Relaxed surfaces of INaO3 (Pnma)

Miller indices refer to the conventional cell with roughly a = 6.3 Å, b = 8.1 Å, c = 5.7 Å. A slab's termination, or an adsorbate's site, needn't be the most stable one. Unless it was free, the lattice is the bulk crystal's, which may come from another functional.

A (110) slab (12 I, 12 Na and 36 O atoms), relaxed in r2SCAN:
60
Lattice="5.7262 0 0 0 10.2954 0 0 0 29.8856" pbc="T T F"
O 3.293 7.431 7.374
I 2.858 5.701 7.546
O 1.101 5.815 7.92
O 2.1 2.993 8.286
Na 0.012 3.976 8.809
Na 2.907 9.218 8.751
O 3.682 5.325 9.126
O 4.529 2.081 9.362
I 2.818 2.407 9.84
O 4.995 9.146 9.78
O 2.114 0.731 9.867
I 5.667 7.483 10.029
O 1.675 7.881 10.375
O 0.782 4.851 10.853
Na 0.015 0.78 10.985
Na 2.877 5.987 11.263
O 4.956 7.189 11.677
O 4.075 4.039 11.996
O 3.687 0.948 12.391
O 0.776 2.648 12.419
I 0.073 4.326 12.451
I 2.954 9.58 12.475
O 1.222 9.918 12.865
O 2.087 6.764 13.335
Na 2.874 2.796 13.656
Na 0.023 7.975 13.72
O 3.651 9.14 14.098
O 4.543 6.018 14.519
I 5.679 1.287 14.94
O 4.986 2.975 14.88
I 2.816 6.331 14.945
O 2.123 4.643 15.006
O 1.68 1.6 15.367
O 0.788 8.773 15.788
Na 0.011 4.822 16.23
Na 2.886 9.939 16.165
O 4.95 0.855 16.551
O 4.085 7.996 17.021
I 2.936 3.292 17.435
I 0.091 8.333 17.41
O 3.639 4.97 17.467
O 0.824 6.671 17.494
O 1.212 3.579 17.89
O 2.093 0.429 18.208
Na 0.013 1.631 18.623
Na 2.879 6.838 18.901
O 3.645 2.767 19.033
O 4.538 10.032 19.511
I 2.804 0.135 19.857
I 5.681 5.212 20.046
O 4.978 6.887 20.018
O 2.132 8.767 20.105
O 1.666 5.537 20.524
O 0.819 2.293 20.759
Na 2.875 3.642 21.076
Na 0.044 8.696 21.135
O 4.963 4.625 21.599
O 3.964 1.803 21.966
I 5.721 1.918 22.34
O 0.43 0.187 22.512

A (110) slab (12 I, 12 Na and 36 O atoms), relaxed in r2SCAN with the first 22 atoms held:
60
Lattice="5.7262 0 0 0 10.2954 0 0 0 29.4936" pbc="T T F"
O 1.663 7.923 12.056
O 0.777 4.794 12.424
Na 0 0.824 12.84
Na 2.863 5.971 12.84
O 4.949 7.149 13.256
O 4.063 4.02 13.624
I 0.065 4.35 14.039
O 3.64 0.962 14.081
O 0.777 2.675 14.106
I 2.928 9.583 14.147
O 1.2 9.913 14.563
O 2.086 6.784 14.931
Na 2.863 2.814 15.347
Na 0 7.962 15.347
O 3.64 9.139 15.763
O 4.526 6.01 16.131
I 2.799 6.34 16.546
O 4.949 2.953 16.588
O 2.086 4.666 16.613
I 5.662 1.278 16.654
O 1.663 1.608 17.07
O 0.777 8.775 17.437
O 0.849 1.308 7.7
Na 3.02 2.12 7.998
Na 0.019 7.228 8.04
O 4.173 4.277 8.283
O 4.169 0.168 8.549
O 3.622 7.057 8.752
O 0.873 9.086 8.917
I 0.143 0.446 9.112
I 2.962 5.417 9.16
O 1.167 5.913 9.516
O 2.046 2.894 10.037
Na 2.924 9.058 10.082
Na 5.673 4.051 10.305
O 3.648 5.26 10.829
O 4.511 2.099 11.113
O 4.948 9.212 11.484
O 2.122 0.67 11.581
I 2.792 2.361 11.617
I 5.675 7.548 11.64
Na 0.013 4.786 17.911
Na 2.867 9.925 17.854
O 4.927 0.824 18.251
O 4.092 7.977 18.658
O 3.653 4.893 19.133
O 0.83 6.645 19.089
I 0.096 8.303 19.067
I 2.963 3.214 19.243
O 1.232 3.526 19.707
O 2.1 0.534 19.911
Na 0.018 1.593 20.228
Na 2.882 6.727 20.425
O 3.746 2.761 20.816
O 4.601 10.121 21.115
I 2.853 0.006 21.492
O 2.249 8.625 21.522
O 4.907 6.834 21.577
I 5.708 5.21 21.707
O 1.711 5.559 22.094

A (001) slab (8 I, 8 Na and 24 O atoms), relaxed in r2SCAN:
40
Lattice="6.4019 0 0 0 8.0629 0 0 0 26.7352" pbc="T T F"
O 2.143 6.047 7.907
O 5.2 0.623 8.28
O 5.2 3.409 8.28
I 0.598 6.047 8.833
I 6.146 2.016 8.928
Na 3.193 0.043 9.134
Na 3.193 3.989 9.134
O 0.989 4.659 9.923
O 0.989 7.435 9.923
O 2.487 2.016 10.27
O 5.701 2.016 10.683
O 4.111 4.697 11.166
O 4.111 7.397 11.166
Na 6.242 4.057 11.895
I 3.134 6.047 11.895
Na 6.242 8.037 11.895
I 2.984 2.016 12.013
O 1.99 0.664 12.715
O 1.99 3.368 12.715
O 0.486 6.047 13.121
O 3.687 6.047 13.614
O 5.191 0.664 14.021
O 5.191 3.368 14.021
I 6.185 2.016 14.723
Na 3.041 4.057 14.84
I 6.335 6.047 14.84
Na 3.041 8.037 14.84
O 0.911 4.697 15.569
O 0.911 7.397 15.569
O 2.5 2.016 16.052
O 5.688 2.016 16.466
O 4.19 4.659 16.812
O 4.19 7.435 16.812
Na 6.394 0.043 17.601
Na 6.394 3.989 17.601
I 2.945 2.016 17.807
I 3.799 6.047 17.902
O 1.999 0.623 18.455
O 1.999 3.409 18.455
O 5.343 6.047 18.828

A (101) slab (12 I, 12 Na and 36 O atoms), relaxed in r2SCAN:
60
Lattice="8.0629 0 0 0 8.5891 0 0 0 29.3034" pbc="T T F"
O 6.047 0.193 7.457
I 6.047 5.977 8.233
I 6.047 1.777 8.29
O 4.663 4.855 8.467
O 7.432 4.855 8.467
O 4.669 1.634 9.461
O 7.425 1.634 9.461
O 6.047 6.917 9.79
Na 4.102 3.787 10.403
Na 7.993 3.787 10.403
Na 0.054 8.095 10.392
Na 3.978 8.095 10.392
O 2.016 0.781 10.864
O 0.654 5.967 11.255
O 3.377 5.967 11.255
O 6.047 4.163 11.709
O 0.665 2.736 12.372
O 3.366 2.736 12.372
I 2.016 5.725 12.435
I 6.047 1.325 12.5
I 2.016 1.517 12.505
O 4.694 0.114 12.629
O 7.401 0.114 12.629
I 6.047 5.72 12.628
O 2.016 7.285 13.355
O 4.699 5.463 13.823
O 7.395 5.463 13.823
O 6.047 2.084 14.138
Na 0 3.341 14.652
Na 4.031 3.341 14.652
Na 0 7.635 14.652
Na 4.031 7.635 14.652
O 2.016 4.597 15.165
O 0.668 1.218 15.481
O 3.364 1.218 15.481
O 6.047 7.985 15.949
I 2.016 0.961 16.675
O 0.662 6.567 16.674
O 3.369 6.567 16.674
I 6.047 5.164 16.798
I 2.016 5.356 16.803
I 6.047 0.956 16.868
O 4.697 3.945 16.931
O 7.398 3.945 16.931
O 2.016 2.518 17.594
O 4.686 0.714 18.048
O 7.409 0.714 18.048
O 6.047 5.9 18.44
Na 0.07 2.894 18.9
Na 3.961 2.894 18.9
Na 4.085 7.175 18.911
Na 8.009 7.175 18.911
O 2.016 8.353 19.513
O 0.638 5.047 19.843
O 3.394 5.047 19.843
O 0.631 1.827 20.836
O 3.4 1.827 20.836
I 2.016 4.905 21.013
I 2.016 0.704 21.071
O 2.016 6.488 21.847

A (010) slab (8 I, 8 Na and 24 O atoms), relaxed in r2SCAN:
40
Lattice="5.7262 0 0 0 6.4019 0 0 0 30.9459" pbc="T T F"
I 0.108 3.172 7.237
O 4.048 3.155 7.402
O 0.644 4.819 7.707
O 0.685 2.164 8.638
Na 2.838 2.979 9.346
Na 5.689 6.359 9.299
O 3.595 0.837 10.047
O 4.763 4.278 10.239
O 1.619 3.829 11.336
O 1.192 0.577 11.42
I 2.921 0.046 11.528
I 5.622 3.282 11.477
O 3.647 1.179 12.758
O 5.029 4.238 12.918
Na 5.722 0.042 13.461
Na 2.849 3.266 13.455
O 2.12 5.439 14.09
O 0.818 2.135 14.163
I 0.064 3.183 15.447
O 4.065 2.649 15.46
O 4.524 5.85 15.486
I 2.799 6.384 15.499
O 2.045 5.336 16.783
O 0.743 2.239 16.856
Na 0.014 0.065 17.491
Na 2.867 3.243 17.485
O 3.56 1.037 18.028
O 4.942 4.38 18.188
I 5.668 3.246 19.418
I 2.967 0.081 19.469
O 1.671 3.778 19.526
O 1.244 0.628 19.61
O 3.827 1.077 20.707
O 4.994 4.038 20.899
Na 2.9 3.158 21.647
Na 0.025 6.18 21.6
O 2.178 5.365 22.308
O 2.219 1.618 23.239
O 4.541 6.356 23.544
I 2.756 6.373 23.709
